Relaxed crystal structures

LuCuFeO4 (Cm), relaxed in r2SCAN+U:
{"group": "Cm", "cell": {"a": 5.931, "b": 3.538, "c": 8.218, "beta": 103.06}, "sites": [["Lu", "2a", 0, 0, 0], ["Cu", "2a", 0.2315, 0, 0.6483], ["Fe", "2a", 0.7891, 0, 0.3767], ["O", "2a", 0.1264, 0, 0.3908], ["O", "2a", 0.3017, 0, 0.8877], ["O", "2a", 0.7092, 0, 0.1375], ["O", "2a", 0.8466, 0, 0.6203]]}

SrLaCuFeO5 (Pmmm), relaxed in r2SCAN:
{"group": "Pmmm", "cell": {"a": 5.591, "b": 5.6, "c": 3.657}, "sites": [["Fe", "1a", 0, 0, 0], ["Cu", "1f", 0.5, 0.5, 0], ["La", "1d", 0.5, 0, 0.5], ["Sr", "1g", 0, 0.5, 0.5], ["O", "1c", 0, 0, 0.5], ["O", "4y", 0.2656, 0.2511, 0]]}

SrLaCuFeO5 (Pmm2), relaxed in r2SCAN+U:
{"group": "Pmm2", "cell": {"a": 3.7, "b": 3.957, "c": 7.921}, "sites": [["Cu", "1a", 0, 0, 0], ["Fe", "1a", 0, 0, 0.5156], ["La", "1d", 0.5, 0.5, 0.2687], ["Sr", "1d", 0.5, 0.5, 0.7512], ["O", "1b", 0, 0.5, 0.0109], ["O", "1a", 0, 0, 0.235], ["O", "1a", 0, 0, 0.7622], ["O", "1c", 0.5, 0, 0.4779], ["O", "1b", 0, 0.5, 0.4935]]}

BaLaCuFeO5 (Pmm2), relaxed in r2SCAN+U:
{"group": "Pmm2", "cell": {"a": 3.792, "b": 4.009, "c": 7.94}, "sites": [["Cu", "1a", 0, 0, 0], ["Fe", "1a", 0, 0, 0.5057], ["La", "1d", 0.5, 0.5, 0.2672], ["Ba", "1d", 0.5, 0.5, 0.7515], ["O", "1b", 0, 0.5, 0.019], ["O", "1a", 0, 0, 0.2342], ["O", "1a", 0, 0, 0.7584], ["O", "1c", 0.5, 0, 0.4752], ["O", "1b", 0, 0.5, 0.4807]]}

BaLaCuFeO5 (P4mm), relaxed in r2SCAN+U:
{"group": "P4mm", "cell": {"a": 3.937, "c": 7.87}, "sites": [["Ba", "1a", 0, 0, 0], ["La", "1a", 0, 0, 0.4732], ["Cu", "1b", 0.5, 0.5, 0.2487], ["Fe", "1b", 0.5, 0.5, 0.7297], ["O", "1b", 0.5, 0.5, 0.9635], ["O", "2c", 0.5, 0, 0.2732], ["O", "2c", 0.5, 0, 0.6699]]}

SrLaCuFeO5 (Cc), relaxed in r2SCAN+U:
{"group": "Ia", "cell": {"a": 16.61, "b": 5.537, "c": 5.355, "beta": 89.85}, "sites": [["La", "4a", 0.105, 0.0168, 0.5], ["Sr", "4a", 0.8917, 0.9857, 0.5018], ["Cu", "4a", -0.0021, -0.0018, 0.0032], ["Fe", "4a", 0.2523, 0.9344, 0.9575], ["O", "4a", 1.0013, 0.254, 0.2501], ["O", "4a", 0.0133, 0.7498, 0.2535], ["O", "4a", 0.1525, 0.0673, 0.0391], ["O", "4a", 0.8546, 0.957, 0.0216], ["O", "4a", 0.2458, 0.8828, 0.6029]]}

SrLaCuFeO5 (P4mm), relaxed in r2SCAN+U:
{"group": "P4mm", "cell": {"a": 3.887, "c": 7.829}, "sites": [["Sr", "1a", 0, 0, 0], ["La", "1a", 0, 0, 0.4564], ["Cu", "1b", 0.5, 0.5, 0.2274], ["Fe", "1b", 0.5, 0.5, 0.7162], ["O", "1b", 0.5, 0.5, 0.9505], ["O", "2c", 0.5, 0, 0.2467], ["O", "2c", 0.5, 0, 0.6509]]}

SrLaCuFeO5 (P2/m), relaxed in r2SCAN+U:
{"group": "P2/m", "cell": {"a": 5.548, "b": 3.898, "c": 10.595, "beta": 91.44}, "sites": [["Cu", "2m", 0.286, 0, 0.112], ["Fe", "2m", 0.7544, 0, 0.3729], ["Sr", "2n", 0.2852, 0.5, 0.3652], ["La", "2n", 0.811, 0.5, 0.1336], ["O", "1a", 0, 0, 0], ["O", "1g", 0.5, 0, 0.5], ["O", "2m", 0.0446, 0, 0.2763], ["O", "2m", 0.5711, 0, 0.2169], ["O", "2n", 0.2856, 0.5, 0.0975], ["O", "2n", 0.7883, 0.5, 0.3929]]}
